Relaxed point defects in GaAs (F-43m)

Each is one defect in a periodic cell, named by the atoms that it adds and removes. Nearby atoms may have rearranged, and its site needn't be the most stable one. Unless it was free, the lattice is the bulk crystal's, which may come from another functional.

One interstitial Ca atom (As27CaGa27, charge +2), loosely relaxed in r2SCAN:
55
Lattice="-8.4997 0 8.4997 0 8.4997 8.4997 -8.4997 8.4997 0" pbc="T T T"
Ga -0.028 2.798 2.802
Ga -2.845 5.65 2.822
Ga -5.699 8.467 2.803
As -4.261 4.236 4.231
As -7.087 7.062 4.24
As -9.934 9.911 4.24
Ga -2.85 2.827 5.645
Ga -5.672 5.646 5.645
Ga -8.51 8.488 5.604
Ga -0.024 5.677 5.681
Ga -2.819 8.469 5.682
Ga -11.21 5.794 5.797
Ga -5.819 11.175 5.792
As -7.085 4.238 7.063
As -9.857 7.142 7.14
As -4.26 7.058 7.061
As -7.163 9.831 7.143
As -12.759 9.915 7.063
As -9.936 12.736 7.06
Ga -5.699 2.8 8.47
Ga -8.514 5.6 8.479
Ga -2.818 5.677 8.469
Ga -11.4 8.483 8.481
Ga -5.621 8.487 8.479
Ga -0.01 8.488 8.499
Ga -2.822 11.299 8.511
Ga -8.51 11.372 8.479
Ga -5.701 14.176 8.512
As -7.183 7.16 9.817
As -9.84 9.813 9.818
As -12.758 12.738 9.845
As -9.93 4.239 9.912
As -12.759 7.064 9.914
As -15.593 9.902 9.906
As -4.266 9.91 9.911
As -7.091 12.733 9.911
As -9.925 15.574 9.907
Ga -5.826 5.811 11.163
Ga -11.189 11.169 11.164
Ga -2.823 8.511 11.3
Ga -5.677 11.323 11.323
Ga -8.491 14.175 11.301
Ga -8.511 8.487 11.385
As -9.933 7.062 12.741
As -12.757 9.843 12.741
As -7.089 9.911 12.742
As -15.649 12.738 12.741
Ca -12.763 12.735 12.728
As -9.872 12.739 12.743
As -12.762 15.631 12.742
Ga -5.701 8.506 14.183
Ga -8.497 11.299 14.182
As -9.921 9.898 15.584
As -12.765 12.734 15.633
As -15.599 15.577 15.583

One interstitial Ca atom (As27CaGa27), loosely relaxed in r2SCAN:
55
Lattice="-8.4997 0 8.4997 0 8.4997 8.4997 -8.4997 8.4997 0" pbc="T T T"
Ga -5.682 5.682 0.009
Ga -8.508 8.505 0.016
Ga -5.649 2.833 2.829
Ga -2.829 5.653 2.83
Ga -11.275 8.518 2.834
Ga -8.517 11.273 2.829
As -4.238 4.241 4.248
As -7.069 7.065 4.234
As -9.892 9.893 4.259
Ga -5.682 0.073 5.732
Ga -5.658 5.656 5.662
Ga -0.071 5.667 5.74
Ga -8.473 8.475 5.66
Ga -11.324 11.318 5.666
Ga -11.177 5.799 5.802
Ga -5.793 11.175 5.802
As -7.088 4.218 7.045
As -4.219 7.084 7.046
As -12.73 9.947 7.105
As -9.952 12.724 7.108
As -9.791 7.101 7.2
As -7.1 9.794 7.202
Ga -5.641 2.852 8.475
Ga -2.852 5.638 8.479
Ga -11.346 8.496 8.484
Ga -8.495 11.343 8.488
Ga -8.413 5.612 8.552
Ga -5.612 8.41 8.553
As -12.835 12.833 9.835
As -9.906 4.231 9.918
As -6.951 6.946 9.937
As -12.741 7.08 9.915
As -9.832 9.827 9.855
As -15.572 9.933 9.889
As -4.231 9.904 9.919
As -7.081 12.742 9.917
As -9.938 15.575 9.892
Ga -11.279 11.278 11.025
Ga -8.428 8.431 11.27
Ga -14.182 8.504 11.306
Ga -8.51 14.181 11.306
Ga -6.64 6.636 12.406
Ca -12.993 12.989 12.516
As -9.92 7.078 12.723
As -12.75 9.945 12.696
As -7.083 9.931 12.72
As -9.952 12.752 12.697
As -15.748 12.613 12.887
As -12.622 15.748 12.885
Ga -11.329 8.515 14.118
Ga -8.523 11.331 14.119
As -9.914 9.911 15.56
As -12.753 12.756 15.588
As -15.6 15.597 15.61
Ga -11.319 11.318 16.989

One interstitial Ca atom (As27CaGa27, charge -2), loosely relaxed in r2SCAN:
55
Lattice="-8.4997 0 8.4997 0 8.4997 8.4997 -8.4997 8.4997 0" pbc="T T T"
Ga -8.504 8.495 0.038
Ga -5.64 2.82 2.848
Ga -2.82 5.647 2.848
Ga -8.483 5.674 2.866
Ga -11.262 8.481 2.856
Ga -5.677 8.487 2.865
Ga -8.49 11.262 2.852
As -4.231 4.235 4.27
As -7.054 7.055 4.273
As -9.888 9.884 4.28
Ga -5.666 0.067 5.722
Ga -5.645 5.647 5.718
Ga -0.062 5.661 5.723
Ga -8.466 8.467 5.695
Ga -11.312 11.315 5.705
Ga -11.107 5.744 5.754
Ga -5.75 11.102 5.761
As -7.095 4.19 7.048
As -4.186 7.088 7.054
As -12.753 9.959 7.139
As -9.953 12.749 7.142
As -9.815 7.088 7.206
As -7.087 9.807 7.216
Ga -5.633 2.91 8.539
Ga -8.418 5.605 8.542
Ga -5.6 8.407 8.549
Ga -11.339 8.493 8.492
Ga -8.483 11.337 8.495
Ga -11.409 14.116 8.547
As -4.852 4.843 9.663
As -9.839 9.845 9.806
As -9.9 4.211 9.931
As -6.948 6.94 9.924
As -12.748 7.065 9.929
As -15.553 9.909 9.903
As -4.205 9.894 9.933
As -7.057 12.748 9.929
As -9.91 15.544 9.908
Ga -11.389 11.392 10.839
Ga -8.443 8.441 11.235
Ga -6.594 6.594 12.374
Ca -12.905 12.901 12.382
As -9.926 7.089 12.733
As -12.754 9.899 12.707
As -7.086 9.929 12.729
As -9.899 12.743 12.697
As -15.703 12.598 12.9
As -12.608 15.698 12.899
Ga -11.36 8.515 14.13
Ga -8.52 11.357 14.127
As -9.901 9.899 15.547
As -12.732 12.729 15.542
As -15.591 15.591 15.614
Ga -11.309 11.308 16.98
Ga -14.152 14.155 16.988

One interstitial Ca atom (As27CaGa27, charge -1, atomic moments summing to 0.5 μB), loosely relaxed in r2SCAN:
55
Lattice="-8.4997 0 8.4997 0 8.4997 8.4997 -8.4997 8.4997 0" pbc="T T T"
Ga -5.655 2.839 2.83
Ga -2.84 5.656 2.831
Ga -11.276 8.53 2.828
Ga -8.53 11.278 2.826
As -4.239 4.238 4.242
As -7.078 7.076 4.21
As -9.89 9.891 4.253
Ga -5.665 5.662 5.644
Ga -8.473 8.472 5.663
Ga -14.145 8.597 5.748
Ga -11.319 11.316 5.669
Ga -11.163 5.812 5.786
Ga -5.81 11.161 5.79
Ga -8.595 14.138 5.751
As -7.097 4.231 7.033
As -4.234 7.097 7.031
As -12.704 9.946 7.137
As -9.953 12.704 7.139
As -9.783 7.099 7.201
As -7.103 9.784 7.203
Ga -5.647 2.864 8.461
Ga -2.866 5.649 8.464
Ga -11.308 8.495 8.524
Ga -8.501 11.304 8.526
Ga -5.685 14.179 8.494
Ga -8.397 5.623 8.571
Ga -5.621 8.397 8.57
As -12.835 12.836 9.821
As -9.919 4.237 9.907
As -12.752 7.077 9.908
As -9.786 9.779 9.938
As -15.586 9.945 9.867
As -4.235 9.917 9.908
As -7.084 12.748 9.908
As -9.945 15.588 9.869
As -6.87 6.869 9.957
Ga -11.288 11.282 11.028
Ga -8.324 8.33 11.344
Ga -14.187 8.522 11.288
Ga -8.526 14.184 11.29
Ga -6.607 6.606 12.519
Ca -13.034 13.034 12.513
As -9.936 7.06 12.743
As -7.063 9.943 12.744
As -12.765 9.956 12.673
As -9.96 12.762 12.671
As -15.767 12.602 12.881
As -12.605 15.772 12.879
Ga -11.351 8.521 14.095
Ga -8.527 11.35 14.098
As -9.937 9.933 15.527
As -12.776 12.773 15.545
As -15.602 15.6 15.597
Ga -8.524 8.522 16.981
Ga -11.344 11.344 16.966

One interstitial Ca atom (As27CaGa27, charge +1, atomic moments summing to 0.6 μB), loosely relaxed in r2SCAN:
55
Lattice="-8.4997 0 8.4997 0 8.4997 8.4997 -8.4997 8.4997 0" pbc="T T T"
Ga -0.003 0.002 0.002
Ga -2.826 2.825 0.025
Ga -5.688 5.688 0.025
Ga -8.502 5.695 2.835
Ga -5.696 8.502 2.833
Ga -5.667 2.835 2.851
Ga -2.839 5.663 2.851
Ga -11.283 8.539 2.861
Ga -8.539 11.283 2.857
As -4.256 4.253 4.269
As -7.09 7.091 4.269
As -9.922 9.923 4.298
Ga -8.51 2.831 5.682
Ga -5.675 5.671 5.673
Ga -14.171 8.528 5.703
Ga -8.499 8.505 5.671
Ga -2.833 8.505 5.683
Ga -11.345 11.341 5.693
Ga -8.535 14.17 5.71
Ga -11.211 5.863 5.81
Ga -5.862 11.216 5.799
As -7.095 4.253 7.079
As -4.254 7.089 7.08
As -12.764 9.939 7.108
As -9.941 12.758 7.11
As -9.847 7.152 7.198
As -7.145 9.851 7.197
Ga -5.701 2.83 8.501
Ga -8.508 5.606 8.525
Ga -2.826 5.699 8.5
Ga -11.392 8.51 8.521
Ga -5.606 8.503 8.527
Ga -8.509 11.388 8.522
As -7.189 7.184 9.825
As -12.774 12.778 9.838
As -9.929 4.235 9.947
As -12.76 7.082 9.946
As -15.604 9.919 9.925
As -9.854 9.852 9.87
As -4.236 9.925 9.949
As -7.083 12.759 9.946
As -9.919 15.602 9.927
Ga -5.864 5.852 11.237
Ga -11.239 11.236 11.159
Ga -8.508 8.504 11.402
Ca -12.828 12.83 12.725
As -9.93 7.081 12.77
As -12.769 9.905 12.764
As -7.085 9.926 12.769
As -15.721 12.709 12.773
As -9.909 12.771 12.767
As -12.7 15.706 12.776
As -9.924 9.92 15.594
As -12.753 12.761 15.628
As -15.589 15.587 15.587
